Relaxed structures: I-43d Bi4Si3O12(110) on Pnma LaYO3(100)

2 cells of Bi4Si3O12(110) on 3 of LaYO3(100), with [001] along [01-1]; the film is strained by +1.5% and −0.7% in the plane and +0.0% along its normal. The learned potential PET-MAD placed the film on the substrate, for up to three pairs of terminations. DFT then relaxed up to 6 Å on each side of the interface, with the rest of the substrate held and the rest of the film rigid, and the same atoms of each slab alone.

The interface (40 Bi, 36 La, 228 O, 30 Si and 36 Y atoms), relaxed in r2SCAN+rVV10:
370
Lattice="5.8676 8.4871 0 -11.7352 8.4871 0 0 0 50.4" pbc="T T F"
O -0.749 4.106 7.009
O -6.617 8.622 7.007
O -0.75 8.622 7.007
O 5.118 8.622 7.007
O -6.616 12.593 7.009
O -0.749 12.593 7.009
O -9.453 10.607 7.474
O -3.586 10.607 7.474
O 2.282 10.607 7.474
La -5.918 6.365 7.658
La -0.051 6.365 7.658
La -5.918 14.852 7.658
Y -2.766 4.144 7.87
Y -8.633 8.585 7.868
Y -2.766 8.585 7.868
Y 3.102 8.585 7.868
Y -8.634 12.631 7.87
Y -2.766 12.631 7.87
La 0.062 2.122 7.961
La -5.805 10.609 7.961
La 0.062 10.609 7.961
O -8.161 6.364 8.079
O -2.293 6.364 8.079
O 3.574 6.364 8.079
O -4.601 4.877 9.031
O 1.266 4.876 9.031
O -10.47 7.856 9.028
O -4.602 7.856 9.028
O 1.265 7.856 9.028
O -4.601 13.364 9.031
O -1.858 3.692 9.74
O -7.727 9.032 9.74
O -1.86 9.032 9.74
O 4.008 9.032 9.74
O -7.726 12.179 9.74
O -1.858 12.179 9.74
O 0.772 2.121 10.419
O -5.095 10.608 10.419
O 0.772 10.608 10.419
La -3.069 6.365 10.504
La 2.799 6.365 10.504
La -3.069 14.852 10.504
Y -5.836 4.232 10.823
Y 0.031 4.232 10.823
Y -11.706 8.497 10.822
Y -5.838 8.497 10.822
Y 0.029 8.497 10.822
Y -5.836 12.719 10.823
O -6.588 6.366 11.123
O -0.72 6.366 11.123
O -6.588 14.853 11.123
La -2.847 2.121 11.183
La -8.714 10.608 11.183
La -2.847 10.608 11.183
O -4.06 4.83 12.027
O 1.808 4.83 12.027
O -9.928 7.901 12.027
O -4.06 7.901 12.027
O 1.808 7.901 12.027
O -4.06 13.317 12.027
O -1.126 3.657 12.707
O -6.994 9.074 12.707
O -1.126 9.074 12.707
O 4.741 9.074 12.707
O -6.994 12.144 12.707
O -1.126 12.144 12.707
O -9.565 10.609 13.522
O -3.697 10.609 13.522
O 2.17 10.609 13.522
La -5.774 6.365 13.583
La 0.093 6.365 13.583
La -5.774 14.852 13.583
Y -2.934 4.244 13.886
Y 2.934 4.244 13.886
Y -8.801 8.487 13.886
Y -2.934 8.487 13.886
Y 2.934 8.487 13.886
Y -2.934 12.731 13.886
La -0.093 2.122 14.188
O -8.038 6.365 14.249
O -2.17 6.365 14.249
O 3.697 6.365 14.249
La -5.961 10.609 14.188
La -0.093 10.609 14.188
O -4.741 4.83 15.064
O 1.126 4.83 15.064
O -10.609 7.901 15.064
O -4.741 7.901 15.064
O 1.126 7.901 15.064
O -4.741 13.317 15.064
O -1.808 3.657 15.745
O -7.675 9.074 15.745
O -1.808 9.074 15.745
O 4.06 9.074 15.745
O -7.675 12.144 15.745
O -1.808 12.144 15.745
O 0.764 2.122 16.559
La -3.027 6.365 16.621
La 2.841 6.365 16.621
O -5.104 10.609 16.559
O 0.764 10.609 16.559
La -3.027 14.852 16.621
Y 0 0 16.923
Y -5.868 4.244 16.923
Y 0 4.244 16.923
Y -5.868 8.487 16.923
Y 0 8.487 16.923
Y -5.868 12.731 16.923
La -2.841 2.122 17.225
La -8.708 10.609 17.225
La -2.841 10.609 17.225
O -6.631 6.365 17.287
O -0.764 6.365 17.287
O -6.631 14.852 17.287
O -4.06 4.83 18.101
O 1.808 4.83 18.101
O -9.928 7.901 18.101
O -4.06 7.901 18.101
O 1.808 7.901 18.101
O -4.06 13.317 18.101
O -1.126 3.657 18.782
O -6.994 9.074 18.782
O -1.126 9.074 18.782
O 4.741 9.074 18.782
O -6.994 12.144 18.782
O -1.126 12.144 18.782
La 0.115 6.332 19.636
O -3.689 10.605 19.62
O 2.22 10.622 19.611
La -5.8 6.339 19.668
O -9.548 10.62 19.665
La -5.777 14.891 19.675
Y -2.924 4.257 19.931
Y -8.823 8.493 19.905
Y -2.905 8.482 19.947
Y 2.939 8.505 19.988
Y -8.786 12.698 19.964
Y -2.929 12.703 19.985
O -8.115 6.36 20.237
La -0.138 2.091 20.344
O -2.15 6.369 20.293
O 3.69 6.355 20.292
La -5.943 10.591 20.272
La -0.072 10.647 20.28
O -4.794 4.762 21.088
O -4.735 7.909 21.083
O 1.088 7.876 21.072
O -10.685 8.03 21.122
O -4.768 13.299 21.183
O 1.21 4.837 21.293
O -7.604 9.048 21.701
O -1.647 3.831 21.794
O -1.771 9.025 21.828
O 4.159 9.198 21.755
O -1.782 12.133 21.891
O -7.721 12.242 21.976
O 0.796 10.614 22.492
La 2.959 6.162 22.623
La -2.978 6.311 22.631
La -8.864 6.435 22.584
O -5.166 10.628 22.64
O 0.628 2.162 22.777
Y -5.88 8.393 22.902
Y 0.052 8.441 22.934
Y -5.777 12.785 23.047
Y -5.798 4.298 23.108
Y 0.076 4.291 23.125
O -6.604 6.328 23.116
Y 5.818 8.457 23.131
La -2.911 2.37 23.193
La -8.855 10.35 23.173
O -6.615 14.846 23.234
La -2.885 10.554 23.311
O -0.782 6.368 23.567
O -3.733 4.554 23.728
O 2.202 8.08 23.781
O -9.752 8.162 23.826
O -3.895 8.164 24.006
O -3.903 13.315 24.118
O 1.89 4.849 24.484
O -0.9 9.656 24.524
O -6.964 9.014 24.739
O -1.408 1.155 25.102
O -0.83 3.73 25.315
O 1.673 10.319 25.288
O -8.201 11.176 25.375
Si 0.05 10.367 25.615
O -0.318 11.983 25.577
Bi 2.662 8.478 25.738
O -3.594 10.457 25.727
Bi -4.547 8.489 25.963
Si -7.552 9.802 26.028
Bi -3.588 14.559 25.998
Bi -0.819 5.868 26.078
Si -0.779 2.305 26.21
Bi 2.496 4.251 26.425
O -7.57 14.138 26.543
O 0.781 2.116 26.591
O -4.891 6.181 26.86
O -8.598 8.882 26.861
O -6.316 10.281 26.932
O -4.315 12.797 26.948
O -2.718 7.597 27.02
O 0.026 9.439 26.952
O -5.215 15.422 27.025
O -2.418 5.043 27.142
Si -3.601 11.358 27.082
O -1.719 2.293 27.551
Si -3.452 6.219 27.587
O 4.328 8.051 27.638
O -2.061 11.51 27.598
Bi -0.365 12.879 27.624
Si -6.724 15.063 27.59
O -7.915 5.875 27.9
O 0.596 5.949 27.874
Bi -10.104 9.241 28.309
O -4.226 10.541 28.353
Bi -1.371 9.354 28.588
Bi 2.993 9.345 28.766
Bi -6.024 9.493 28.947
O -8.815 10.862 29.071
O -6.566 14.451 29.114
O -3.504 6.057 29.206
O 0.031 10.916 29.177
Si -7.864 6.543 29.412
Si 0.874 6.567 29.377
O 2.44 6.969 29.639
O -8.755 7.876 29.587
O 0.019 7.942 29.617
O -6.301 6.87 29.676
Bi -1.733 4.373 29.77
Bi -4.667 12.865 29.756
O -3.378 2.905 29.993
O -6.399 11.394 29.965
O 4.385 8.959 30.272
O -4.401 8.856 30.35
Si -8.011 11.402 30.367
Si 0.913 11.415 30.429
O 0.357 5.473 30.495
O -2.573 13.911 30.475
O -5.484 4.407 30.821
O -8.418 12.894 30.821
Bi -4.702 6.456 31.015
Bi 4.1 6.456 31.015
O -0.717 2.944 31.098
O -10.723 9.459 31.055
O -1.921 9.459 31.055
O -3.65 11.431 31.098
Si -0.557 1.329 31.295
Si -3.491 9.816 31.295
O -2.554 5.194 31.603
O -5.488 13.681 31.603
O -8.062 10.421 31.691
O 0.739 10.421 31.691
Bi 1.164 4.315 32.203
Bi -9.1 8.557 32.195
Bi -0.299 8.557 32.195
Bi -1.769 12.802 32.203
O -6.595 6.177 32.705
O 2.207 6.177 32.705
O -1.085 0.95 32.791
O -4.018 9.437 32.791
Si -2.027 5.571 33.099
Si -4.961 14.058 33.099
O -0.459 5.212 33.342
O -2.181 7.186 33.3
O -3.392 13.699 33.342
O -5.115 15.673 33.3
Bi -6.167 10.695 33.379
Bi 2.634 10.695 33.379
O -6.951 8.648 33.578
O 1.851 8.648 33.578
O -9.903 9.752 33.845
O -1.102 9.752 33.845
Si -6.433 7.157 34.001
Si 2.369 7.157 34.001
O -2.887 4.681 34.162
O -5.821 13.168 34.162
O -4.866 7.144 34.44
O 3.935 7.144 34.44
Bi -3.231 8.568 34.642
Bi 5.57 8.568 34.642
O 1.511 3.75 34.693
O -7.8 11.255 34.709
O 1.001 11.255 34.709
O -1.423 12.237 34.693
Si -9.368 10.866 34.913
Si -0.567 10.866 34.913
O -2.194 1.731 35.237
O -5.128 10.219 35.237
O -7.299 6.658 35.29
O 1.502 6.658 35.29
Bi -4.263 5.028 35.814
Bi 0.137 5.031 35.822
Bi -7.197 13.515 35.814
Bi -2.797 13.518 35.822
O -2.902 6.659 36.348
O -5.836 15.146 36.348
O -9.525 10.22 36.402
O -0.723 10.22 36.402
Si -2.035 2.377 36.725
Si -4.969 10.864 36.725
O -0.469 2.771 36.929
O -2.89 3.75 36.943
O -3.403 11.258 36.929
O -5.824 12.238 36.943
Bi -7.634 8.569 36.995
Bi 1.168 8.569 36.995
O -9.271 7.145 37.195
O -0.469 7.145 37.195
O 1.514 4.683 37.474
O -1.419 13.17 37.474
Si -2.019 7.16 37.626
Si -4.953 15.647 37.626
O -5.576 9.775 37.759
O 3.225 9.775 37.759
O -11.328 8.659 38.01
O -2.526 8.659 38.01
Bi 1.162 2.238 38.271
O -4.851 5.262 38.29
Bi -1.772 10.726 38.271
O -7.785 13.75 38.29
O -6.678 7.163 38.354
O 2.124 7.163 38.354
Si -6.431 5.569 38.546
Si 2.371 5.569 38.546
O -8.364 9.514 38.798
O 0.437 9.514 38.798
O -2.192 6.245 39.013
O -5.126 14.732 39.013
Bi -4.618 8.444 39.215
Bi 4.183 8.444 39.215
Bi -3.251 4.204 39.486
Bi -6.185 12.691 39.486
O -0.783 1.864 39.792
O -3.717 10.351 39.792
O -6.882 5.142 40.062
O 1.919 5.142 40.062
Si -7.947 9.553 40.372
Si 0.855 9.553 40.372
O -6.372 9.092 40.624
O 2.429 9.092 40.624
O -1.288 4.224 40.724
Bi -0.639 6.487 40.748
O -4.222 12.711 40.724
Bi -3.573 14.974 40.748
O -7.957 11.176 40.751
O 0.845 11.176 40.751
Si -0.658 2.771 41.166
O -4.138 5.309 41.16
O -8.92 8.616 41.233
O -0.119 8.616 41.233
Si -3.592 11.258 41.166
O -7.072 13.797 41.16
O -4 8.023 41.363
O 4.802 8.023 41.363
O 0.905 2.915 41.525
O -2.029 11.403 41.525
Bi 2.608 4.118 41.774
Bi -0.326 12.605 41.774
Si -3.654 6.565 42.115
Si -6.587 15.052 42.115
O -2.043 6.534 42.265
O -4.977 15.021 42.265
O -1.513 2.155 42.403
O -4.447 10.642 42.403
Bi -5.467 8.842 42.678
Bi 3.334 8.842 42.678
O -4.637 6.75 43.374
O 4.164 6.75 43.374

The strained slab of I-43d Bi4Si3O12(110) alone (40 Bi, 120 O and 30 Si atoms), relaxed in r2SCAN+rVV10:
190
Lattice="5.8676 8.4871 0 -11.7352 8.4871 0 0 0 32" pbc="T T F"
O -7.381 8.86 6.634
O 1.42 8.86 6.634
Bi -5.185 8.691 7.365
Bi 3.615 8.691 7.365
O -0.988 1.848 7.598
O -3.921 10.335 7.598
O -8.434 11.204 7.798
O 0.367 11.204 7.798
Si -7.904 9.68 7.917
Si 0.897 9.68 7.917
Bi -0.522 6.341 8.259
Bi -3.455 14.828 8.259
O -1.113 4.348 8.604
O -4.046 12.835 8.604
O -4.375 5.415 8.663
O -6.438 9.786 8.703
O 2.363 9.786 8.703
O -7.309 13.902 8.662
O -8.929 8.768 8.832
O -0.129 8.768 8.832
Si -0.687 2.81 8.873
Si -3.621 11.297 8.873
O 0.901 2.705 9.276
O -2.216 7.024 9.287
O -2.033 11.192 9.276
Bi -8.961 12.481 9.341
Bi -0.16 12.481 9.341
O -5.15 15.511 9.286
O -4.645 7.936 9.451
O 4.156 7.936 9.451
Si -3.77 6.535 9.63
Si -6.704 15.022 9.63
O -8.074 6.065 9.924
O 0.728 6.066 9.924
O -1.438 2.319 10.256
O -4.372 10.806 10.256
Bi -10.233 9.22 10.527
Bi -1.432 9.22 10.528
Bi -5.866 9.32 10.841
Bi 2.936 9.32 10.841
O -8.694 10.884 11.059
O 0.107 10.884 11.059
O -3.678 6.015 11.174
O -6.612 14.502 11.174
Si -7.914 6.602 11.466
Si 0.887 6.602 11.466
O -6.354 6.944 11.722
O 2.448 6.944 11.722
O -8.788 7.961 11.698
O 0.014 7.961 11.698
Bi -1.741 4.311 11.752
Bi -4.675 12.798 11.752
O -3.394 2.913 12.039
O -6.327 11.4 12.039
O -4.304 8.848 12.285
O 4.497 8.847 12.285
Si -7.903 11.408 12.424
Si 0.899 11.408 12.424
O 0.362 5.441 12.492
O -2.572 13.928 12.492
O -5.483 4.397 12.832
O -8.417 12.884 12.832
Bi -4.701 6.445 13.027
Bi 4.101 6.445 13.027
O -0.716 2.933 13.11
O -10.722 9.449 13.066
O -1.921 9.449 13.066
O -3.65 11.42 13.11
Si -0.556 1.318 13.306
Si -3.49 9.805 13.306
O -2.553 5.183 13.614
O -5.487 13.671 13.614
O -8.061 10.411 13.702
O 0.74 10.411 13.702
Bi 1.165 4.305 14.214
Bi -9.1 8.546 14.206
Bi -0.298 8.546 14.206
Bi -1.769 12.792 14.214
O -6.594 6.167 14.716
O 2.207 6.167 14.716
O -1.084 0.939 14.803
O -4.018 9.426 14.803
Si -2.027 5.561 15.111
Si -4.96 14.048 15.111
O -2.18 7.175 15.311
O -5.114 15.662 15.311
O -0.458 5.202 15.354
Bi -6.167 10.685 15.391
Bi 2.635 10.685 15.391
O -3.392 13.689 15.354
O -6.95 8.638 15.589
O 1.852 8.638 15.589
O -9.903 9.742 15.856
O -1.101 9.742 15.856
Si -6.432 7.147 16.012
Si 2.369 7.147 16.012
O -2.886 4.67 16.173
O -5.82 13.158 16.173
O -4.866 7.134 16.451
O 3.936 7.134 16.451
O 1.512 3.74 16.704
Bi -3.23 8.558 16.653
Bi 5.571 8.558 16.653
O -7.799 11.245 16.72
O 1.002 11.245 16.72
O -1.422 12.227 16.704
Si -9.367 10.855 16.924
Si -0.566 10.855 16.924
O -2.193 1.721 17.248
O -5.127 10.208 17.248
O -7.298 6.647 17.301
O 1.503 6.647 17.301
Bi -4.263 5.018 17.825
Bi 0.138 5.021 17.834
Bi -7.196 13.505 17.825
Bi -2.796 13.508 17.834
O -2.901 6.648 18.36
O -9.524 10.21 18.413
O -0.722 10.21 18.413
O -5.835 15.135 18.36
Si -2.035 2.367 18.737
Si -4.968 10.854 18.737
O -0.468 2.76 18.94
O -3.402 11.247 18.94
O -2.889 3.74 18.954
Bi -7.633 8.558 19.006
Bi 1.169 8.558 19.006
O -5.823 12.227 18.954
O -9.27 7.134 19.206
O -0.468 7.134 19.206
O 1.515 4.673 19.486
O -1.419 13.16 19.486
Si -2.018 7.149 19.637
Si -4.952 15.637 19.637
O -5.576 9.764 19.77
O 3.226 9.764 19.77
O -11.327 8.649 20.021
O -2.526 8.649 20.021
Bi 1.162 2.228 20.282
O -4.85 5.252 20.301
Bi -1.771 10.715 20.282
O -7.784 13.739 20.301
O -6.677 7.153 20.365
O 2.124 7.153 20.365
Si -6.43 5.559 20.557
Si 2.372 5.559 20.557
O -8.363 9.504 20.809
O 0.438 9.504 20.809
O -2.191 6.235 21.024
O -5.125 14.722 21.024
Bi -4.617 8.434 21.226
Bi 4.184 8.434 21.226
Bi -3.25 4.194 21.497
Bi -6.184 12.681 21.497
O -0.782 1.853 21.804
O -3.716 10.34 21.804
O -6.881 5.131 22.074
O 1.92 5.131 22.074
Si -7.946 9.543 22.383
Si 0.855 9.543 22.383
O -6.371 9.082 22.635
O 2.43 9.082 22.635
O -1.287 4.213 22.736
O -4.221 12.7 22.736
Bi -0.638 6.477 22.759
O -7.956 11.165 22.762
O 0.846 11.165 22.762
Bi -3.572 14.964 22.759
Si -0.657 2.76 23.177
O -4.137 5.299 23.171
O -8.919 8.605 23.244
O -0.118 8.605 23.244
Si -3.591 11.247 23.177
O -7.071 13.786 23.171
O -3.999 8.013 23.374
O 4.802 8.013 23.374
O 0.905 2.905 23.536
O -2.028 11.392 23.536
Bi 2.609 4.108 23.785
Bi -0.325 12.595 23.785
Si -3.653 6.555 24.126
Si -6.586 15.042 24.126
O -2.042 6.523 24.276
O -4.976 15.01 24.276
O -1.512 2.145 24.414
O -4.446 10.632 24.414
Bi -5.466 8.832 24.689
Bi 3.335 8.832 24.689
O -4.636 6.739 25.385
O 4.165 6.739 25.385
